Relaxed surfaces of BiSc3Te2 (Immm)

Miller indices refer to the conventional cell with roughly a = 4.1 Å, b = 5.8 Å, c = 12.4 Å. A slab's termination, or an adsorbate's site, needn't be the most stable one. Unless it was free, the lattice is the bulk crystal's, which may come from another functional.

A (103) slab (5 Bi, 15 Sc and 10 Te atoms), relaxed in PBEsol:
30
Lattice="5.8476 0 0 -2.9238 8.7732 0 0 0 26.63" pbc="T T F"
Bi 2.924 2.932 7.048
Te 0 5.867 7.236
Te 2.924 8.742 7.211
Sc 2.924 0.044 7.662
Sc 0 2.911 7.656
Sc 2.924 5.813 7.698
Sc 2.924 2.937 10.112
Sc 0 0.01 10.169
Sc 0 5.811 10.197
Te 0 2.91 10.439
Te 2.924 5.854 10.474
Bi 0 8.764 10.481
Sc 2.924 0.013 13.346
Sc 0 2.925 13.284
Te 2.924 2.937 13.278
Bi 0 5.855 13.315
Sc 2.924 5.855 13.315
Te 0 0.001 13.352
Bi 0 2.947 16.149
Te 2.924 0.028 16.191
Te 2.924 5.857 16.156
Sc 0 5.9 16.433
Sc 0 0 16.518
Sc 2.924 2.928 16.461
Sc 2.924 5.898 18.932
Sc 2.924 0.026 18.974
Sc 0 2.894 18.968
Te 2.924 2.969 19.419
Te 0 5.843 19.394
Bi 0 0.006 19.582

A (010) slab (5 Bi, 15 Sc and 10 Te atoms), relaxed in PBEsol:
30
Lattice="4.1346 0 0 0 12.4107 0 0 0 26.5952" pbc="T T F"
Bi 0 0 7.084
Te 0 4.139 7.176
Te 0 8.272 7.176
Sc 2.067 6.205 7.642
Sc 2.067 2.033 7.66
Sc 2.067 10.378 7.66
Sc 0 0 10.141
Sc 0 4.117 10.144
Sc 0 8.294 10.144
Te 2.067 2.061 10.449
Bi 2.067 6.205 10.444
Te 2.067 10.35 10.449
Bi 0 0 13.298
Sc 2.067 2.076 13.298
Te 0 4.141 13.298
Sc 2.067 6.205 13.298
Te 0 8.269 13.298
Sc 2.067 10.335 13.298
Te 2.067 2.061 16.146
Te 2.067 10.35 16.146
Bi 2.067 6.205 16.151
Sc 0 0 16.455
Sc 0 4.117 16.451
Sc 0 8.294 16.451
Sc 2.067 2.033 18.936
Sc 2.067 10.378 18.936
Sc 2.067 6.205 18.953
Te 0 4.139 19.419
Te 0 8.272 19.419
Bi 0 0 19.511
